Relaxed structures from a DFT study of an O vacancy near the interface of SiO2 on Si0.75Ge0.25(001) strained to Si

They can include metastable forms and reference structures, such as a clean host or a free molecule. Learned potentials proposed many of the starting structures, and made any amorphous part.

A reaction's end (Ge20H8O68Si113), relaxed in r2SCAN:
209
Lattice="10.8886 0 0 0 10.8886 0 0.5327 0.1803 30.2467" pbc="T T T"
O 2.828 8.198 0.146
O 8.338 2.711 0.241
Si 4.401 4.12 0.613
Si 1.666 7.106 0.589
Si 3.953 9.318 0.621
Si 1.297 1.276 0.695
Si 9.15 9.114 0.742
Si 7.257 1.569 0.752
Si 9.454 3.786 0.817
Si 7.463 7.385 0.76
Si 2.819 5.417 1.841
Si 5.59 8.204 1.945
Si 2.84 0.039 1.963
Si 5.682 2.773 2.036
Si 8.332 5.526 1.961
Si 0.103 8.207 1.961
Si 8.294 10.855 2.094
Si 0.059 2.611 2.16
Si 4.224 1.404 3.322
Si 1.509 4.07 3.315
Si 4.212 6.774 3.259
Si 1.48 9.554 3.34
Si 7.004 4.149 3.387
Si 9.709 6.807 3.374
Si 6.86 9.552 3.412
Si 9.624 1.283 3.51
Si 2.883 2.757 4.711
Ge 5.541 5.443 4.743
Si 2.877 8.17 4.655
Si 8.304 8.185 4.714
Si 8.316 2.755 4.776
Ge 0.146 5.408 4.761
Ge 0.131 10.821 4.837
Ge 5.514 10.91 4.793
Ge 1.544 6.83 6.135
Si 4.16 9.495 6.147
Ge 1.526 1.391 6.155
Ge 6.939 1.407 6.18
Si 4.198 4.074 6.16
Si 9.666 4.055 6.183
Ge 6.95 6.835 6.151
Si 9.619 9.476 6.194
Si 2.875 5.44 7.549
Si 8.307 5.423 7.531
Si 11.01 8.149 7.539
Si 5.547 8.185 7.54
Si 2.847 10.867 7.542
Si 11.018 2.718 7.566
Si 5.554 2.751 7.558
Si 8.299 10.881 7.554
Si 4.191 1.373 8.882
Si 9.643 1.362 8.933
Si 1.519 4.061 8.904
Si 6.953 4.075 8.915
Si 4.207 6.82 8.929
Si 9.658 6.785 8.892
Si 1.48 9.507 8.904
Si 6.923 9.527 8.906
Si 8.3 8.152 10.236
Si 2.885 2.728 10.285
Si 8.301 2.736 10.313
Ge 5.576 5.425 10.315
Ge 11.008 5.394 10.285
Si 2.848 8.19 10.297
Ge 10.995 10.848 10.319
Ge 5.528 10.9 10.283
Ge 1.538 1.361 11.701
Ge 6.893 1.399 11.727
Si 4.22 4.048 11.72
Si 9.661 4.057 11.723
Ge 1.508 6.78 11.702
Ge 6.983 6.822 11.718
Si 9.595 9.457 11.675
Si 4.17 9.556 11.701
Si 10.926 8.084 13.049
Si 5.562 8.227 13.019
Si 8.218 10.803 13.02
Si 11.042 2.711 13.07
Si 2.916 5.42 13.092
Si 8.34 5.421 13.124
Si 5.534 2.754 13.197
Si 2.863 10.89 13.157
Si 9.609 1.275 14.268
Si 1.43 9.411 14.339
Si 1.556 4.051 14.435
Si 4.279 6.873 14.394
Si 6.981 4.116 14.524
Si 6.866 9.513 14.475
Si 4.185 1.384 14.609
Si 9.625 6.79 14.558
Si 10.899 10.731 15.596
Si 8.367 2.626 15.723
Si 2.82 8.14 15.728
Ge 11.092 5.401 15.857
Ge 5.782 5.727 15.866
Si 8.222 8.199 15.882
Si 3.026 2.958 15.969
Ge 5.56 10.87 15.985
O 1.083 0.86 16.311
Si 10.078 3.592 16.992
Si 4.223 4.585 17.096
Si 1.836 6.561 17.149
Si 9.42 9.743 17.116
Si 7.298 1.137 17.186
Si 3.961 9.528 17.202
Si 0.81 1.986 17.444
O 2.316 2.608 17.466
Ge 6.884 7.147 17.615
O 3.059 5.601 17.687
O 8.392 10.904 17.683
H 3.008 10.464 17.862
H 9.671 3.935 18.366
O 5.053 3.983 18.362
O 10.032 8.97 18.429
O 6.813 1.993 18.489
O 1.167 7.24 18.47
O 11.188 1.198 18.76
Si 5.267 8.485 18.839
Si 6.349 3.403 19.129
O 9.662 6.401 19.137
O 7.597 4.448 19.167
Si 10.675 7.679 19.178
Si 8.094 5.993 19.391
O 5.978 9.88 19.462
Si 10.915 1.275 20.346
O 5.859 3.145 20.629
O 9.327 1.249 20.72
O 11.043 8.155 20.682
O 0.683 2.651 20.847
Si 5.653 10.47 20.942
O 4.636 0.832 20.972
O 7.938 6.277 20.995
O 0.679 10.815 20.977
Si 4.656 7.749 21.109
O 3.263 3.01 21.235
O 3.14 7.249 21.443
Si 4.714 2.374 21.463
O 1.63 5.027 21.555
Si 10.895 9.479 21.604
O 7.02 11.004 21.59
Si 1.781 3.409 21.75
O 4.955 9.235 21.75
Si 8.587 0.314 21.831
O 9.305 9.75 21.799
O 5.608 6.698 21.903
Si 7.052 6.126 22.349
Si 2.429 6.15 22.404
O 6.957 4.586 22.855
O 5.206 2.536 22.998
O 0.698 9.249 23.036
O 8.774 0.989 23.279
O 1.478 2.926 23.259
O 3.553 5.343 23.259
H 3.268 10.94 23.343
H 2.752 0.56 23.506
O 1.477 6.827 23.512
O 7.646 6.996 23.587
Si 6.195 3.523 23.822
H 1.907 3.357 24.006
Si 0.67 8.074 24.138
O 10.051 7.607 24.407
Si 8.104 1.243 24.72
O 7.222 2.6 24.66
Si 3.918 5.173 24.818
O 5.312 4.371 24.884
Si 8.579 7.218 24.897
O 7.192 10.842 25.133
O 2.706 4.292 25.466
O 4.062 6.615 25.516
O 1.321 8.591 25.508
O 8.672 5.827 25.742
O 9.328 1.465 25.753
O 8.02 8.421 25.844
O 5.479 8.84 25.935
H 2.779 10.599 26.047
Si 6.917 9.582 26.127
O 0.766 2.735 26.361
Si 4.561 7.684 26.626
Si 2.123 9.431 26.638
Si 2.047 3.622 26.79
Si 10.172 2.267 26.864
O 9.363 3.636 27.213
Si 8.972 5.215 27.214
O 3.259 8.422 27.251
O 3.156 2.678 27.485
O 5.349 4.162 27.636
O 6.951 10.201 27.633
O 5.408 6.846 27.736
O 1.651 4.816 27.796
O 1.082 9.947 27.77
O 10.203 6.058 27.883
O 5.367 1.452 27.962
O 10.386 1.218 28.091
O 7.629 5.4 28.088
Si 4.587 2.845 28.214
Si 6.039 5.469 28.324
Si 6.168 0.244 28.705
Si 0.589 5.558 28.761
Si 11.03 10.781 28.789
O 9.909 9.778 29.409
O 1.385 6.757 29.499
O 5.127 10.195 29.526
H 7.707 7.341 29.572
O 7.231 0.954 29.686
O 4.406 3.149 29.799
O 10.911 4.482 29.82
H 2.354 2.399 29.949
O 5.755 5.391 29.926
O 0.98 0.339 30.093

A reaction's end (Ge20H8O68Si113), relaxed in HSE06:
209
Lattice="10.8886 0 0 0 10.8886 0 0.5327 0.1803 30.2467" pbc="T T T"
O 2.836 8.195 0.174
O 8.336 2.717 0.272
Si 4.412 4.132 0.625
Si 1.676 7.103 0.611
Si 3.956 9.317 0.643
Si 1.304 1.274 0.715
Si 7.258 1.572 0.771
Si 9.455 3.787 0.843
Si 7.478 7.387 0.786
Si 9.166 9.119 0.757
Si 2.833 5.422 1.86
Si 2.835 0.028 1.984
Si 5.682 2.773 2.047
Si 8.336 5.526 1.986
Si 0.11 8.203 1.977
Si 5.599 8.204 1.959
Si 8.299 10.855 2.104
Si 0.064 2.608 2.174
Si 4.223 1.402 3.329
Si 1.518 4.068 3.322
Si 4.219 6.777 3.273
Si 7.005 4.147 3.399
Si 9.714 6.807 3.388
Si 1.483 9.546 3.357
Si 6.867 9.551 3.419
Si 9.626 1.282 3.52
Si 2.885 2.755 4.716
Si 2.882 8.166 4.667
Si 8.307 8.184 4.719
Si 8.319 2.753 4.782
Ge 0.153 5.404 4.767
Ge 5.543 5.441 4.753
Ge 0.131 10.818 4.845
Ge 5.516 10.908 4.797
Ge 1.548 6.825 6.141
Ge 1.528 1.389 6.159
Ge 6.942 1.404 6.184
Si 4.199 4.07 6.164
Si 9.669 4.052 6.186
Ge 6.953 6.833 6.156
Si 4.163 9.493 6.153
Si 9.618 9.472 6.198
Si 8.31 5.418 7.531
Si 11.009 8.144 7.537
Si 5.547 8.182 7.542
Si 2.849 10.862 7.542
Si 5.553 2.749 7.556
Si 11.018 2.715 7.566
Si 2.878 5.433 7.551
Si 8.3 10.875 7.555
Si 4.191 1.37 8.877
Si 9.642 1.357 8.928
Si 1.521 4.055 8.901
Si 6.954 4.07 8.908
Si 4.206 6.815 8.925
Si 9.657 6.781 8.887
Si 1.48 9.501 8.897
Si 6.925 9.521 8.904
Si 8.3 8.146 10.231
Si 2.885 2.721 10.278
Si 8.297 2.728 10.301
Ge 5.576 5.419 10.307
Ge 11.008 5.391 10.275
Si 2.845 8.183 10.287
Ge 10.993 10.84 10.31
Ge 5.53 10.897 10.275
Ge 1.539 1.349 11.69
Ge 6.894 1.394 11.723
Si 4.22 4.04 11.71
Si 9.655 4.05 11.701
Ge 1.505 6.776 11.695
Ge 6.98 6.816 11.711
Si 4.168 9.55 11.681
Si 9.594 9.451 11.668
Si 11.03 2.702 13.04
Si 10.922 8.081 13.044
Si 5.553 8.226 13.002
Si 8.217 10.791 13.012
Si 2.916 5.413 13.075
Si 8.339 5.408 13.105
Si 2.865 10.872 13.141
Si 5.529 2.747 13.186
Si 9.61 1.27 14.25
Si 1.436 9.403 14.331
Si 1.54 4.04 14.393
Si 4.271 6.874 14.375
Si 6.98 4.109 14.505
Si 9.611 6.781 14.537
Si 6.856 9.505 14.462
Si 4.183 1.362 14.588
Si 10.895 10.723 15.571
Si 8.361 2.612 15.7
Si 2.82 8.129 15.727
Ge 11.087 5.388 15.817
Ge 5.786 5.736 15.834
Si 2.998 2.935 15.909
Si 8.195 8.175 15.863
Ge 5.556 10.858 15.983
O 1.058 0.83 16.336
Si 10.068 3.588 16.955
Si 4.226 4.544 17.008
Si 1.837 6.524 17.123
Si 9.418 9.709 17.067
Si 7.315 1.115 17.177
Si 3.959 9.517 17.206
Si 0.801 1.991 17.433
O 2.305 2.61 17.414
O 3.065 5.553 17.626
Ge 6.858 7.143 17.615
O 8.407 10.873 17.644
H 2.999 10.457 17.844
O 5.098 3.862 18.201
H 9.649 3.955 18.319
O 10.061 8.928 18.354
O 6.879 1.957 18.504
O 1.164 7.168 18.46
O 11.193 1.26 18.781
Si 5.247 8.488 18.868
Si 6.354 3.372 19.079
O 7.578 4.443 19.149
O 9.642 6.4 19.15
Si 10.679 7.659 19.15
Si 8.075 5.984 19.385
O 5.965 9.882 19.47
H 3.84 5.501 19.841
H 4.362 5.251 20.305
Si 10.916 1.312 20.363
O 5.796 3.167 20.565
O 11.053 8.185 20.633
O 9.332 1.272 20.742
O 0.661 2.688 20.885
Si 5.657 10.485 20.946
O 4.633 0.839 20.966
O 7.899 6.27 20.984
O 0.684 10.843 20.969
Si 4.644 7.784 21.16
O 3.232 2.991 21.263
Si 4.697 2.381 21.441
O 3.126 7.326 21.542
O 7.031 0.13 21.575
O 1.644 5.053 21.583
Si 10.906 9.495 21.573
Si 8.595 0.317 21.832
Si 1.767 3.434 21.783
O 4.963 9.27 21.774
O 9.318 9.759 21.774
O 5.609 6.752 21.958
Si 7.048 6.144 22.36
Si 2.421 6.18 22.449
O 6.933 4.604 22.856
O 5.217 2.542 22.964
O 0.715 9.249 22.997
O 8.773 0.957 23.295
O 1.46 2.96 23.29
O 3.543 5.364 23.29
O 1.448 6.827 23.553
O 7.681 6.992 23.59
Si 6.186 3.524 23.81
H 1.885 3.387 24.038
Si 0.67 8.111 24.134
O 10.047 7.681 24.425
O 7.219 2.598 24.632
Si 8.1 1.245 24.724
Si 3.916 5.171 24.841
O 5.293 4.341 24.884
Si 8.591 7.242 24.907
O 7.186 10.856 25.163
O 2.699 4.303 25.491
O 4.086 6.604 25.542
O 1.331 8.657 25.485
O 9.32 1.491 25.752
O 8.713 5.858 25.754
O 8.002 8.431 25.851
O 5.474 8.845 25.959
Si 6.907 9.593 26.146
H 2.81 10.628 26.058
O 0.767 2.736 26.383
Si 4.558 7.688 26.644
Si 2.132 9.462 26.634
Si 2.043 3.627 26.811
Si 10.167 2.277 26.87
O 9.368 3.652 27.217
Si 8.982 5.232 27.223
O 3.247 8.428 27.242
O 3.159 2.693 27.503
O 5.357 4.168 27.652
O 6.935 10.21 27.653
O 1.64 4.812 27.819
O 5.393 6.853 27.765
O 1.088 9.975 27.763
O 10.204 6.061 27.918
O 5.362 1.463 27.994
O 10.368 1.216 28.086
O 7.626 5.422 28.073
Si 4.589 2.86 28.232
Si 6.042 5.479 28.335
Si 6.162 0.253 28.729
Si 0.59 5.556 28.79
Si 11.033 10.793 28.789
O 9.933 9.78 29.427
O 1.397 6.744 29.528
H 7.728 7.331 29.601
O 5.129 10.208 29.557
O 7.229 0.961 29.706
O 4.401 3.175 29.811
O 10.91 4.488 29.851
O 5.776 5.391 29.938
H 2.4 2.4 29.998
O 0.986 0.367 30.082

A reaction's end (Ge20H8O68Si113), relaxed in HSE06:
209
Lattice="10.8886 0 0 0 10.8886 0 0.5327 0.1803 30.2467" pbc="T T T"
O 2.836 8.17 0.187
O 8.337 2.69 0.27
Si 1.688 7.067 0.621
Si 1.292 1.247 0.71
Si 4.426 4.081 0.652
Si 3.956 9.292 0.652
Si 7.268 1.538 0.772
Si 7.47 7.355 0.775
Si 9.17 9.073 0.757
Si 9.457 3.743 0.873
Si 2.837 5.387 1.861
Si 2.83 0.014 1.976
Si 8.33 5.501 1.978
Si 0.112 8.172 1.975
Si 5.597 8.178 1.955
Si 5.696 2.738 2.063
Si 8.307 10.823 2.096
Si 0.055 2.56 2.194
Si 4.21 1.39 3.323
Si 1.504 4.047 3.313
Si 4.21 6.76 3.266
Si 1.471 9.536 3.344
Si 7.001 4.135 3.398
Si 9.699 6.792 3.379
Si 6.858 9.538 3.405
Si 9.608 1.252 3.532
Si 2.87 8.161 4.646
Si 2.876 2.751 4.706
Ge 0.141 5.394 4.749
Ge 5.535 5.434 4.743
Si 8.296 8.179 4.705
Si 8.309 2.746 4.774
Ge 0.124 10.801 4.843
Ge 5.506 10.902 4.776
Ge 1.508 1.396 6.141
Si 4.178 4.078 6.15
Ge 1.524 6.831 6.115
Ge 6.933 6.841 6.137
Si 4.143 9.502 6.122
Ge 6.916 1.411 6.163
Si 9.652 4.058 6.166
Si 9.596 9.472 6.187
Si 11 2.731 7.541
Si 5.533 2.76 7.535
Si 8.293 5.431 7.502
Si 2.854 5.452 7.525
Si 5.524 8.204 7.506
Si 10.989 8.151 7.516
Si 2.834 10.875 7.512
Si 8.277 10.891 7.53
Si 4.162 1.392 8.847
Si 9.613 1.386 8.893
Si 1.489 4.084 8.872
Si 6.93 4.095 8.874
Si 9.628 6.799 8.861
Si 4.175 6.855 8.883
Si 1.459 9.523 8.859
Si 6.89 9.548 8.869
Si 2.859 2.758 10.236
Ge 5.553 5.471 10.243
Si 8.267 8.178 10.185
Ge 5.497 10.924 10.245
Si 8.274 2.764 10.268
Ge 10.977 5.419 10.252
Si 2.815 8.216 10.256
Ge 10.975 10.876 10.255
Ge 1.499 1.398 11.637
Si 4.184 4.119 11.633
Si 9.564 9.5 11.594
Ge 6.852 1.444 11.673
Si 9.617 4.09 11.682
Ge 1.463 6.822 11.663
Ge 6.94 6.86 11.664
Si 4.123 9.591 11.655
Si 8.2 10.845 12.933
Si 11.003 2.741 13.007
Si 2.876 5.458 13.029
Si 10.867 8.142 12.985
Si 5.51 8.258 12.962
Si 5.498 2.853 13.092
Si 8.293 5.467 13.067
Si 2.814 10.937 13.095
Si 9.566 1.319 14.202
Si 4.216 6.915 14.338
Si 1.355 9.476 14.273
Si 1.51 4.086 14.36
Si 6.853 9.555 14.362
Si 4.135 1.512 14.462
Si 6.931 4.176 14.465
Si 9.564 6.85 14.488
Si 8.358 2.709 15.641
Si 2.757 8.218 15.639
Si 10.821 10.781 15.555
Ge 5.595 0.165 15.729
Ge 11.056 5.463 15.746
Ge 5.71 5.766 15.818
Si 8.149 8.237 15.825
Si 2.968 3.012 15.905
O 0.96 0.925 16.296
Si 3.93 9.822 16.834
Si 10.038 3.688 16.936
Si 7.265 1.239 17.078
Si 4.138 4.637 17.058
Si 1.758 6.633 17.073
Si 9.326 9.788 17.06
Si 0.748 2.058 17.429
O 2.264 2.646 17.395
Ge 6.76 7.226 17.543
H 2.992 10.741 17.528
O 2.96 5.655 17.604
O 8.293 10.958 17.603
H 9.551 4.094 18.266
O 6.725 2.087 18.359
O 4.932 4.044 18.353
O 0.979 7.221 18.372
Si 5.038 8.665 18.423
O 9.917 9.017 18.383
O 11.173 1.297 18.775
Si 6.238 3.446 19.085
Si 10.542 7.722 19.137
H 4.002 7.818 19.058
O 7.454 4.528 19.155
O 9.456 6.507 19.22
Si 7.888 6.081 19.435
O 5.658 9.766 19.485
Si 10.913 1.302 20.364
H 5.349 7.176 20.414
O 5.788 3.079 20.575
O 11.025 8.197 20.604
O 9.327 1.251 20.727
O 0.673 2.662 20.913
O 7.64 6.306 21.04
Si 5.577 10.377 20.974
O 0.679 10.828 20.965
O 4.596 0.761 21.116
O 3.251 2.965 21.332
O 7.037 10.906 21.382
Si 4.709 2.328 21.506
Si 10.903 9.48 21.578
O 1.638 5.014 21.657
Si 4.835 7.594 21.713
Si 8.556 0.283 21.782
Si 1.774 3.388 21.833
O 3.262 7.212 21.805
O 9.323 9.75 21.81
O 5.034 9.188 21.935
Si 2.415 6.081 22.591
Si 7.19 6.1 22.589
O 5.728 6.778 22.79
O 5.282 2.537 23.005
O 7.109 4.529 22.992
O 0.719 9.181 22.983
O 8.631 0.954 23.239
O 1.446 2.891 23.33
O 3.492 5.191 23.402
O 8.175 6.903 23.584
O 1.435 6.774 23.66
Si 6.256 3.476 23.892
H 1.92 3.261 24.079
Si 0.807 8.153 24.216
Si 8.097 1.165 24.737
O 7.202 2.509 24.765
O 10.265 7.807 24.84
O 5.37 4.326 24.941
Si 3.95 5.074 24.934
Si 8.798 7.211 25.041
O 7.231 10.745 25.177
O 1.686 8.835 25.365
O 2.777 4.16 25.585
O 4.056 6.523 25.617
O 9.375 1.405 25.696
O 8.834 5.788 25.819
O 8.004 8.322 25.918
O 5.487 8.766 25.97
Si 6.925 9.502 26.175
O 0.794 2.637 26.404
H 3.03 10.706 26.371
Si 4.584 7.616 26.685
Si 2.285 9.492 26.713
Si 10.186 2.178 26.854
Si 2.058 3.519 26.878
O 9.396 3.548 27.234
Si 9.017 5.126 27.279
O 3.307 8.373 27.332
O 3.138 2.576 27.611
O 5.31 4.113 27.682
O 6.943 10.142 27.672
O 1.64 4.729 27.849
O 5.45 6.789 27.784
O 1.102 9.887 27.751
O 5.393 1.415 27.997
O 10.202 5.968 28.015
O 10.357 1.112 28.064
O 7.632 5.29 28.083
Si 4.59 2.785 28.28
Si 6.054 5.399 28.354
Si 6.179 0.201 28.738
Si 0.618 5.482 28.84
Si 11.053 10.716 28.778
O 9.957 9.709 29.426
O 1.426 6.691 29.537
H 7.716 7.301 29.589
O 5.13 10.175 29.565
O 7.245 0.912 29.713
O 4.435 3.092 29.862
O 10.974 4.418 29.919
H 2.37 2.408 30.018
O 5.792 5.329 29.956
O 1.01 0.33 30.054

A reaction's end (Ge20H8O68Si113), relaxed in r2SCAN:
209
Lattice="10.8886 0 0 0 10.8886 0 0.5327 0.1803 30.2467" pbc="T T T"
O 2.828 8.199 0.144
O 8.338 2.712 0.239
Si 4.403 4.123 0.613
Si 1.667 7.108 0.588
Si 3.952 9.32 0.618
Si 1.298 1.28 0.697
Si 9.154 9.114 0.735
Si 7.257 1.571 0.751
Si 9.454 3.786 0.817
Si 7.466 7.385 0.756
Si 2.819 5.417 1.839
Si 5.591 8.204 1.939
Si 2.84 0.038 1.962
Si 5.683 2.773 2.035
Si 8.332 5.526 1.959
Si 0.104 8.207 1.96
Si 8.296 10.853 2.088
Si 0.058 2.611 2.16
Si 4.225 1.402 3.319
Si 1.51 4.069 3.312
Si 4.213 6.774 3.255
Si 1.481 9.553 3.338
Si 7.005 4.149 3.386
Si 9.71 6.805 3.372
Si 6.861 9.55 3.406
Si 9.624 1.281 3.508
Si 2.882 2.755 4.707
Ge 5.541 5.441 4.739
Si 2.878 8.167 4.653
Si 8.303 8.182 4.71
Si 8.316 2.752 4.773
Ge 0.146 5.405 4.758
Ge 0.13 10.819 4.834
Ge 5.515 10.907 4.789
Ge 1.544 6.826 6.131
Ge 6.95 6.831 6.148
Si 4.161 9.492 6.144
Ge 1.526 1.388 6.151
Ge 6.94 1.403 6.177
Si 4.198 4.071 6.154
Si 9.667 4.051 6.18
Si 9.619 9.472 6.189
Si 2.875 5.434 7.544
Si 8.306 5.418 7.527
Si 11.008 8.144 7.533
Si 5.546 8.18 7.537
Si 2.847 10.862 7.537
Si 8.299 10.874 7.55
Si 5.552 2.747 7.552
Si 11.018 2.713 7.562
Si 4.19 1.368 8.877
Si 9.643 1.354 8.927
Si 1.52 4.054 8.9
Si 6.951 4.069 8.909
Si 4.207 6.812 8.924
Si 9.656 6.78 8.887
Si 1.479 9.501 8.897
Si 6.924 9.52 8.902
Si 8.3 8.145 10.234
Si 2.884 2.72 10.282
Si 8.298 2.726 10.303
Ge 5.575 5.418 10.311
Ge 11.007 5.388 10.276
Si 2.845 8.181 10.289
Ge 10.994 10.839 10.315
Ge 5.529 10.894 10.276
Ge 1.538 1.349 11.697
Ge 6.893 1.391 11.722
Si 4.22 4.039 11.717
Si 9.657 4.047 11.708
Ge 1.505 6.773 11.695
Ge 6.982 6.813 11.717
Si 9.594 9.45 11.674
Si 4.171 9.546 11.687
Si 10.924 8.074 13.048
Si 5.559 8.223 13.013
Si 8.215 10.794 13.019
Si 11.032 2.699 13.054
Si 2.913 5.413 13.083
Si 8.341 5.405 13.115
Si 2.866 10.871 13.147
Si 5.534 2.744 13.192
Si 9.605 1.268 14.266
Si 1.435 9.396 14.335
Si 1.542 4.04 14.411
Si 4.274 6.872 14.386
Si 6.985 4.104 14.519
Si 6.862 9.505 14.476
Si 4.19 1.361 14.597
Si 9.62 6.774 14.552
Si 10.9 10.719 15.581
Si 8.363 2.612 15.73
Si 2.819 8.127 15.738
Ge 11.091 5.384 15.848
Ge 5.789 5.731 15.844
Si 3.011 2.935 15.922
Si 8.211 8.178 15.877
Ge 5.561 10.861 15.998
O 1.076 0.842 16.315
Si 10.077 3.581 16.99
Si 4.236 4.542 17.025
Si 1.845 6.524 17.144
Si 9.433 9.709 17.095
Si 7.317 1.109 17.205
Si 3.957 9.52 17.213
Si 0.815 1.979 17.439
O 2.32 2.603 17.434
O 3.075 5.551 17.65
Ge 6.864 7.143 17.62
O 8.413 10.868 17.676
H 2.998 10.461 17.858
O 5.101 3.851 18.22
H 9.674 3.931 18.364
O 10.073 8.935 18.392
O 6.882 1.94 18.542
O 1.181 7.169 18.488
O 11.212 1.206 18.77
Si 5.251 8.486 18.866
Si 6.361 3.367 19.099
O 9.65 6.391 19.15
O 7.584 4.44 19.156
Si 10.688 7.651 19.174
Si 8.077 5.986 19.386
O 5.979 9.88 19.472
H 3.84 5.456 19.873
H 4.369 5.23 20.338
Si 10.923 1.284 20.352
O 5.807 3.175 20.59
O 9.334 1.247 20.718
O 11.053 8.157 20.669
O 0.665 2.671 20.859
Si 5.661 10.483 20.949
O 4.638 0.84 20.964
O 7.898 6.28 20.985
O 0.69 10.823 20.983
Si 4.637 7.781 21.156
O 3.233 2.987 21.262
Si 4.699 2.38 21.453
O 3.114 7.328 21.533
O 7.031 0.13 21.588
O 1.637 5.048 21.555
Si 10.909 9.478 21.598
Si 8.6 0.313 21.831
Si 1.76 3.427 21.766
O 4.963 9.267 21.776
O 9.318 9.749 21.798
O 5.593 6.738 21.957
Si 7.038 6.14 22.356
Si 2.417 6.168 22.432
O 6.943 4.594 22.847
O 5.212 2.538 22.981
O 0.722 9.238 23.025
O 8.788 0.983 23.282
O 1.438 2.962 23.275
O 3.547 5.347 23.265
O 1.447 6.8 23.551
O 7.654 6.997 23.59
Si 6.194 3.524 23.814
H 1.879 3.382 24.022
Si 0.666 8.078 24.144
O 10.038 7.645 24.412
O 7.225 2.6 24.645
Si 8.108 1.244 24.717
Si 3.918 5.173 24.823
O 5.309 4.362 24.882
Si 8.578 7.226 24.903
O 7.194 10.844 25.132
O 2.706 4.295 25.472
O 4.067 6.615 25.521
O 1.316 8.602 25.511
O 8.683 5.833 25.741
O 9.324 1.471 25.756
O 8.009 8.418 25.856
O 5.474 8.848 25.933
H 2.787 10.603 26.017
Si 6.912 9.587 26.127
O 0.763 2.739 26.366
Si 4.56 7.691 26.626
Si 2.127 9.445 26.629
Si 2.045 3.625 26.794
Si 10.169 2.272 26.868
O 9.36 3.641 27.216
Si 8.971 5.221 27.215
O 3.258 8.434 27.247
O 3.152 2.68 27.49
O 5.34 4.172 27.635
O 6.947 10.207 27.632
O 5.405 6.856 27.742
O 1.65 4.82 27.799
O 1.095 9.975 27.763
O 10.2 6.062 27.889
O 5.368 1.46 27.959
O 10.38 1.224 28.095
O 7.624 5.407 28.081
Si 4.586 2.851 28.214
Si 6.035 5.477 28.323
Si 6.164 0.25 28.703
Si 0.588 5.561 28.764
Si 11.033 10.789 28.787
O 9.919 9.775 29.403
O 1.384 6.761 29.499
O 5.122 10.203 29.524
H 7.709 7.34 29.568
O 7.229 0.957 29.685
O 4.409 3.151 29.8
O 10.913 4.484 29.823
O 5.757 5.394 29.926
H 2.358 2.403 29.953
O 0.978 0.345 30.095
